Relaxed structures from a DFT study of one Ni atom on free-standing graphene with a six-atom hole (one ring) whose 6 rim atoms each carry one H

They can include metastable forms and reference structures, such as a clean host or a free molecule. Learned potentials proposed many of the starting structures, and made any amorphous part.

A slab (C66H6Ni, net moment 2 μB), relaxed in r2SCAN+rVV10:
73
Lattice="14.7285 0 0 -7.3642 12.7552 0 0 0 14" pbc="T T F"
H 1.585 1.003 6.033
H -5.781 11.751 6.041
C 3.702 0.728 6.45
C 2.47 1.442 6.478
C -4.896 11.314 6.487
C -3.663 12.028 6.453
C 4.926 1.429 6.635
C -2.439 11.327 6.638
C 6.145 0.71 6.699
C 2.458 2.838 6.693
C 4.91 2.838 6.727
C -4.907 9.918 6.703
C -2.455 9.918 6.73
C -1.22 12.046 6.7
C 8.585 0.708 6.847
C 7.365 1.416 6.789
C 7.362 2.839 6.814
C 3.679 3.543 6.764
C 6.138 3.546 6.799
C 1.216 3.555 6.79
C 1.224 4.97 6.832
C 3.679 4.963 6.837
C 6.136 4.959 6.848
C 2.454 5.674 6.846
C 9.819 7.082 6.849
C -3.686 7.793 6.839
C -1.228 7.797 6.846
C 8.588 7.786 6.84
C -3.686 9.213 6.769
C -1.227 9.209 6.8
C 8.58 9.2 6.801
C -0.002 9.917 6.816
C 0.001 11.34 6.79
C 1.22 12.047 6.849
C 11.039 0.722 6.943
C 9.81 1.422 6.898
H 0.016 1.812 6.903
C 9.814 2.836 6.892
C 12.258 2.831 6.93
C 0 2.889 6.86
C 8.584 3.546 6.861
C 11.037 3.546 6.907
C -1.219 3.551 6.894
C -1.23 4.966 6.876
C 8.585 4.959 6.868
C 11.041 4.965 6.888
C -2.462 5.674 6.88
C -0.004 5.671 6.862
C 4.903 5.669 6.86
C 7.36 5.663 6.866
C 9.817 5.669 6.873
C -2.461 7.087 6.858
C -0.004 7.092 6.863
C 2.453 7.086 6.874
C 4.903 7.081 6.886
C 7.361 7.084 6.869
C 1.221 7.797 6.869
C 3.676 7.79 6.894
C 6.134 7.789 6.884
C 1.219 9.21 6.864
C 3.673 9.209 6.914
C 6.146 9.205 6.904
C 2.45 9.92 6.896
C 4.893 9.924 6.936
C 7.364 9.866 6.872
H 7.38 10.944 6.919
C 2.446 11.334 6.902
C 3.675 12.033 6.944
H 13.153 0.909 6.991
C 12.22 1.446 6.962
C 4.856 11.309 6.96
H 5.788 11.846 6.977
Ni 2.68 0.001 7.967

A slab (C66H6Ni, net moment 2 μB), relaxed in r2SCAN+rVV10:
73
Lattice="14.7285 0 0 -7.3642 12.7552 0 0 0 14" pbc="T T F"
H 13.114 0.931 5.855
C 12.262 1.423 6.307
C 8.585 0.709 6.623
C 11.045 0.715 6.553
C 7.36 1.417 6.636
C 9.805 1.424 6.591
H -0.019 1.815 6.628
C 2.468 2.831 6.637
C 4.909 2.836 6.648
C 7.36 2.838 6.627
C 9.808 2.84 6.576
C 12.267 2.831 6.552
C 0 2.892 6.59
C 3.687 3.547 6.639
C 6.138 3.547 6.639
C 8.582 3.548 6.605
C -1.212 3.562 6.566
C 1.218 3.553 6.609
C 11.033 3.551 6.59
C -1.227 4.974 6.595
C 1.226 4.968 6.608
C 3.683 4.966 6.629
C 6.137 4.959 6.637
C 8.585 4.961 6.627
C 11.042 4.964 6.622
C -2.459 5.676 6.614
C 0 5.674 6.608
C 2.457 5.674 6.62
C 4.906 5.67 6.633
C 7.361 5.665 6.639
C 9.817 5.671 6.636
C -2.459 7.086 6.632
C -0.001 7.093 6.62
C 2.455 7.085 6.619
C 4.905 7.082 6.63
C 7.362 7.084 6.648
C -3.682 7.791 6.65
C -1.226 7.797 6.63
C 1.223 7.797 6.62
C 3.678 7.79 6.62
C 6.135 7.788 6.639
C -1.225 9.21 6.64
C 1.22 9.208 6.621
C 3.674 9.208 6.609
C 6.145 9.201 6.637
C -0.002 9.917 6.631
C 2.45 9.917 6.609
C 4.896 9.923 6.61
C -0.002 11.34 6.633
C 2.443 11.33 6.597
C 4.859 11.308 6.592
H 5.782 11.863 6.63
C 1.218 12.046 6.615
C 3.672 12.023 6.568
C 3.684 0.722 6.667
C 6.14 0.708 6.651
H 1.57 0.909 6.655
C 2.503 1.446 6.656
C 4.913 1.422 6.657
C 9.82 7.082 6.65
C 8.589 7.788 6.657
C -3.677 9.209 6.662
C 8.58 9.202 6.666
C -4.898 9.924 6.675
C -2.455 9.92 6.656
C 7.362 9.864 6.655
H 7.361 10.94 6.653
C -4.861 11.309 6.687
C -2.45 11.334 6.662
H -5.793 11.847 6.702
C -3.68 12.034 6.676
C -1.225 12.047 6.651
Ni 12.055 1.546 8.145

A slab (C66H6Ni), relaxed in r2SCAN+rVV10:
73
Lattice="14.7285 0 0 -7.3642 12.7552 0 0 0 14" pbc="T T F"
H 1.651 0.855 6.033
H -0.087 1.857 6.039
C 2.472 1.401 6.481
C -0.024 2.843 6.484
C 2.47 2.825 6.452
C 1.209 3.552 6.453
C 3.689 3.535 6.637
C 1.215 4.963 6.638
C 3.676 0.693 6.694
C 4.901 2.817 6.727
C -1.239 3.531 6.697
C 3.676 4.95 6.701
C -0.013 5.654 6.729
C 2.447 5.66 6.702
C 6.126 0.688 6.834
C 4.897 1.398 6.763
C 7.351 2.818 6.844
C 12.247 2.814 6.794
C 6.129 3.526 6.798
C 11.025 3.528 6.833
C -1.24 4.941 6.765
C 6.128 4.94 6.814
C 11.031 4.946 6.844
C -2.47 5.65 6.835
C 4.897 5.654 6.791
C -0.013 7.072 6.799
C 2.446 7.069 6.791
C 4.895 7.064 6.85
C -1.237 7.777 6.844
C 1.212 7.778 6.815
C -2.459 11.313 6.831
C -3.688 12.014 6.791
C -1.234 12.027 6.843
C 8.573 0.688 6.88
C 11.033 0.703 6.899
H 13.156 0.902 6.909
C 7.35 1.395 6.856
C 9.801 1.401 6.878
C 12.216 1.428 6.865
C 9.804 2.816 6.862
C 8.573 3.526 6.862
C 8.576 4.939 6.865
C 7.352 5.644 6.861
C 9.808 5.651 6.87
C -2.469 7.064 6.856
C 7.352 7.065 6.894
C 9.81 7.062 6.887
C -3.692 7.77 6.879
C 3.668 7.772 6.85
C 6.125 7.768 6.902
C 8.579 7.769 6.909
C -3.689 9.19 6.876
C -1.235 9.189 6.861
C 1.21 9.19 6.862
C 3.663 9.19 6.903
C 6.134 9.182 6.948
C 8.57 9.183 6.934
C -4.91 9.908 6.896
C -2.466 9.9 6.861
C -0.013 9.898 6.865
C 2.44 9.9 6.894
C 4.883 9.904 6.949
C -4.874 11.294 6.861
C -0.012 11.32 6.87
C 2.436 11.315 6.91
H -5.799 11.846 6.904
C 1.209 12.028 6.888
C 3.666 12.014 6.935
C 7.352 9.843 6.967
H 7.353 10.919 6.995
C 4.846 11.289 6.969
H 5.777 11.828 6.997
Ni 1.331 2.3 7.967

A slab (C66H6Ni, net moment 2 μB), relaxed in r2SCAN+rVV10:
73
Lattice="14.7285 0 0 -7.3642 12.7552 0 0 0 14" pbc="T T F"
H 1.64 0.84 6.033
H -0.099 1.839 6.053
C 2.461 2.811 6.442
C 1.201 3.538 6.448
C 2.464 1.388 6.475
C -0.033 2.828 6.491
C 3.681 3.522 6.621
C 1.207 4.95 6.625
C 3.668 0.68 6.684
C 4.889 1.385 6.749
C 4.894 2.804 6.71
C -1.247 3.517 6.704
C 3.668 4.937 6.681
C -0.021 5.641 6.716
C 2.439 5.647 6.682
C 6.119 0.675 6.82
C 7.342 1.382 6.843
C 7.344 2.805 6.829
C 12.239 2.801 6.806
C 6.122 3.513 6.779
C 8.566 3.513 6.85
C 11.018 3.515 6.834
C -1.247 4.927 6.761
C 6.121 4.927 6.792
C 8.569 4.926 6.849
C 11.023 4.933 6.836
C -2.477 5.637 6.826
C 4.89 5.641 6.768
C 7.344 5.631 6.84
C -2.476 7.051 6.84
C -0.021 7.059 6.781
C 2.438 7.056 6.77
C 4.887 7.051 6.828
C -1.245 7.764 6.827
C 1.204 7.765 6.795
C 3.66 7.759 6.83
C -1.243 9.176 6.844
C 1.203 9.177 6.844
C -2.473 9.887 6.845
C -0.02 9.885 6.849
C -2.467 11.3 6.818
C -3.696 12.001 6.781
C -1.242 12.014 6.829
C 8.565 0.675 6.873
C 11.026 0.69 6.912
H 13.149 0.891 6.945
C 9.794 1.389 6.879
C 12.208 1.415 6.888
C 9.797 2.803 6.86
C 9.8 5.638 6.855
C 9.802 7.049 6.87
C 7.344 7.052 6.873
C -3.7 7.757 6.862
C 6.118 7.756 6.883
C 8.571 7.756 6.891
C -3.697 9.177 6.86
C 3.655 9.177 6.889
C 6.126 9.169 6.935
C 8.562 9.17 6.919
C -4.917 9.895 6.884
C 2.433 9.887 6.882
C 4.875 9.891 6.942
C -4.881 11.281 6.854
C -0.02 11.307 6.856
C 2.429 11.302 6.906
H -5.806 11.833 6.902
C 1.202 12.015 6.88
C 3.658 12.001 6.942
C 7.344 9.83 6.954
H 7.345 10.906 6.985
C 4.839 11.276 6.974
H 5.77 11.815 7.009
Ni 1.331 2.295 7.967

A slab (C66H6Ni, net moment 2 μB), relaxed in r2SCAN+rVV10:
73
Lattice="14.7285 0 0 -7.3642 12.7552 0 0 0 14" pbc="T T F"
H 5.574 11.705 5.859
H -0.015 1.808 6.761
C 4.895 11.365 6.757
C 4.917 2.838 6.949
C 7.369 2.838 6.939
C 0.003 2.884 6.94
C 6.147 3.548 6.936
C 8.596 3.545 6.945
C 6.146 4.962 6.932
C 8.596 4.959 6.934
C 7.373 5.667 6.929
C 9.832 5.664 6.95
C 7.371 7.089 6.935
C 6.144 7.794 6.938
C 8.598 7.792 6.95
C 4.916 9.945 6.935
H -5.787 11.844 6.895
C 3.655 12.051 6.939
Ni 13.575 0 7.003
C 3.691 0.722 6.984
C 6.144 0.708 6.973
C 8.583 0.707 6.97
C 2.511 1.446 7.006
C 4.919 1.423 6.962
C 7.363 1.417 6.954
C 9.809 1.42 6.984
C 2.476 2.83 6.977
C 9.82 2.832 6.973
C -1.218 3.541 7.033
C 1.223 3.545 6.992
C 3.695 3.549 6.962
C 11.059 3.525 6.975
C 1.234 4.963 7.039
C 3.692 4.968 6.977
C 11.058 4.953 6.973
C -2.45 5.666 7.029
C 2.466 5.675 7.023
C 4.915 5.674 6.952
C -2.449 7.082 7.037
C 2.467 7.091 7.039
C 4.915 7.089 6.961
C 9.83 7.08 6.965
C -3.672 7.787 7.012
C 3.693 7.803 7.017
C -3.669 9.207 7.026
C 1.232 9.211 7.044
C 3.695 9.23 7.016
C 6.147 9.215 6.962
C 8.588 9.21 6.998
C -4.888 9.925 7.008
C -2.447 9.918 7.037
C 0.004 9.917 7.048
C 2.456 9.923 7.016
C -4.854 11.309 6.971
C -2.445 11.333 7.024
C -0.001 11.338 7.033
C 2.445 11.336 7.005
C -3.673 12.034 6.997
C -1.221 12.047 7.013
C 1.219 12.049 7.018
C 11.019 0.705 7.052
H 1.577 0.91 7.075
C 12.279 2.81 7.059
C -1.221 4.961 7.053
C 0.006 5.666 7.055
C 0.008 7.088 7.06
C -1.218 7.793 7.056
C 1.232 7.796 7.055
C -1.217 9.207 7.051
C 7.368 9.871 7.056
C 12.259 1.391 7.238
H 7.351 10.946 7.241
H 12.933 1.054 8.141

A slab (C66H6Ni, net moment 2 μB), relaxed in r2SCAN+rVV10:
73
Lattice="14.7285 0 0 -7.3642 12.7552 0 0 0 14" pbc="T T F"
H -6.461 11.754 5.768
Ni -5.984 12.683 6.766
C -4.86 11.367 7.338
C -4.912 9.964 7.443
H 5.807 11.836 7.427
C 8.6 0.709 7.531
C 11.052 0.722 7.522
C 7.38 1.417 7.527
C 9.824 1.424 7.519
C 12.232 1.447 7.546
C 7.374 2.84 7.512
C 9.825 2.839 7.515
C 6.148 3.547 7.521
C 8.594 3.55 7.503
C 11.045 3.551 7.533
C 6.145 4.96 7.503
C 8.594 4.963 7.491
C 11.048 4.972 7.535
C 4.909 5.665 7.517
C 7.369 5.668 7.485
C 9.825 5.678 7.502
C 4.909 7.078 7.51
C 7.369 7.089 7.474
C 9.825 7.093 7.491
C -3.684 7.81 7.538
C 3.683 7.786 7.544
C 6.14 7.787 7.485
C 8.594 7.799 7.462
C -3.685 9.238 7.534
C 3.68 9.206 7.544
C 6.149 9.201 7.515
C 8.583 9.217 7.464
C 4.899 9.922 7.523
C 7.363 9.868 7.548
C 2.46 11.333 7.547
C 4.87 11.307 7.492
C -3.645 12.038 7.537
C 3.689 12.032 7.518
C 3.727 0.713 7.619
C 6.163 0.707 7.55
H 13.163 0.905 7.568
C 4.939 1.422 7.565
H 0.004 1.806 7.602
C 2.465 2.816 7.649
C 4.921 2.835 7.555
C 12.264 2.833 7.556
C 0.003 2.889 7.615
C 1.223 3.546 7.645
C 3.686 3.533 7.571
C -1.215 3.554 7.592
C -1.225 4.971 7.597
C 1.232 4.964 7.621
C 3.685 4.957 7.554
C -2.457 5.682 7.568
C 0.004 5.67 7.61
C 2.462 5.668 7.588
C -2.458 7.097 7.57
C 0.003 7.091 7.599
C 2.46 7.082 7.576
C -1.221 7.799 7.587
C 1.229 7.794 7.59
C -1.218 9.211 7.582
C 1.229 9.208 7.58
C -2.446 9.924 7.566
C 0.008 9.917 7.586
C 2.459 9.918 7.558
H 7.389 10.942 7.645
C -2.427 11.332 7.586
C 0.015 11.339 7.579
C -1.203 12.049 7.586
C 1.236 12.048 7.554
C 2.516 1.411 7.722
H 1.668 0.877 8.232

A slab (C66H6Ni, net moment 2 μB), relaxed in r2SCAN+rVV10:
73
Lattice="14.7285 0 0 -7.3642 12.7552 0 0 0 14" pbc="T T F"
Ni 13.385 2.296 6.031
H 1.553 0.888 7.147
C 6.128 7.755 7.15
C 6.138 9.17 7.135
C 7.355 9.831 7.142
C 4.888 9.894 7.14
H 7.354 10.907 7.136
C 4.852 11.28 7.146
H 5.776 11.831 7.088
C 3.675 0.69 7.179
C 6.135 0.675 7.173
C 8.581 0.674 7.183
C 2.493 1.415 7.194
C 4.906 1.389 7.183
C 7.358 1.382 7.177
C 9.811 1.385 7.239
C 2.461 2.801 7.245
C 4.904 2.803 7.184
C 7.356 2.805 7.188
C 3.683 3.515 7.207
C 6.134 3.513 7.178
C 8.578 3.513 7.229
C 3.676 4.933 7.19
C 6.131 4.926 7.177
C 8.579 4.927 7.227
C 2.448 5.637 7.193
C 4.9 5.638 7.17
C 7.355 5.631 7.189
C 4.898 7.049 7.155
C -0.008 7.059 7.234
C 2.447 7.051 7.174
C 7.355 7.052 7.173
C 9.812 7.051 7.222
C -3.69 7.76 7.224
C -1.233 7.765 7.233
C 1.216 7.763 7.186
C 3.671 7.757 7.156
C 8.581 7.756 7.184
C -3.685 9.178 7.192
C -1.232 9.177 7.196
C 1.213 9.176 7.169
C 3.667 9.177 7.155
C 8.573 9.17 7.165
C -4.905 9.893 7.174
C -2.462 9.888 7.187
C -0.009 9.885 7.177
C 2.444 9.886 7.162
C -4.869 11.277 7.168
C -2.458 11.302 7.171
C -0.009 11.307 7.17
C 2.438 11.3 7.182
H -5.8 11.816 7.169
C -3.687 12.001 7.168
C -1.231 12.015 7.169
C 1.213 12.014 7.178
C 3.667 12.001 7.208
C 11.033 0.68 7.297
C 9.807 2.803 7.284
C 1.218 3.518 7.325
C 1.219 4.928 7.257
C 11.032 4.936 7.328
C -2.468 5.646 7.331
C -0.008 5.641 7.295
C 9.81 5.641 7.257
C -2.467 7.057 7.261
C 11.019 3.521 7.372
C -1.236 4.95 7.381
C 12.237 1.387 7.505
C 0.002 2.829 7.526
C 12.239 2.81 7.546
C -1.231 3.538 7.554
H 13.06 0.837 7.947
H 0.062 1.842 7.969

A slab (C66H6), relaxed in r2SCAN+rVV10:
72
Lattice="14.7285 0 0 -7.3642 12.7552 0 0 0 14" pbc="T T F"
C 3.685 0.723 7.027
C 6.14 0.708 7.005
C 8.584 0.708 6.986
C 11.04 0.722 6.97
H 1.571 0.909 7.042
H 13.153 0.909 6.959
C 2.503 1.447 7.033
C 4.913 1.422 7.015
C 7.362 1.415 6.995
C 9.811 1.422 6.98
C 12.221 1.446 6.969
H -0.002 1.817 7.018
C 2.467 2.832 7.023
C 4.909 2.836 7.011
C 7.362 2.838 6.997
C 9.815 2.836 6.986
C 12.257 2.832 6.984
C -0.002 2.893 7.011
C 3.687 3.546 7.015
C 6.14 3.546 7.003
C 8.584 3.546 6.993
C 11.037 3.546 6.989
C -1.22 3.554 6.997
C 1.215 3.554 7.016
C -1.229 4.968 6.999
C 1.225 4.968 7.009
C 3.682 4.966 7.008
C 6.138 4.959 7.002
C 8.586 4.958 6.998
C 11.042 4.966 6.996
C -2.461 5.674 6.999
C -0.002 5.672 7.003
C 2.456 5.674 7.006
C 4.905 5.67 7.003
C 7.362 5.663 7.001
C 9.819 5.67 7
C -2.459 7.085 7.003
C -0.002 7.092 7.001
C 2.454 7.085 7
C 4.904 7.082 6.999
C 7.362 7.084 7.004
C 9.82 7.082 7.007
C -3.682 7.79 7.008
C -1.226 7.797 7.003
C 1.222 7.797 6.998
C 3.677 7.79 6.997
C 6.135 7.787 6.999
C 8.589 7.788 7.009
C -3.678 9.209 7.015
C -1.225 9.209 7.004
C 1.22 9.209 6.993
C 3.673 9.209 6.989
C 6.144 9.201 6.998
C 8.58 9.201 7.017
C -4.898 9.924 7.024
C -2.455 9.92 7.012
C -0.002 9.917 6.997
C 2.45 9.92 6.986
C 4.893 9.924 6.985
C 7.362 9.862 7.013
H 7.362 10.938 7.021
C -4.861 11.309 7.033
C -2.451 11.334 7.015
C -0.002 11.34 6.996
C 2.446 11.334 6.98
C 4.857 11.309 6.969
H -5.793 11.847 7.042
H 5.789 11.846 6.958
C -3.68 12.033 7.027
C -1.224 12.048 7.005
C 1.219 12.048 6.986
C 3.675 12.033 6.97
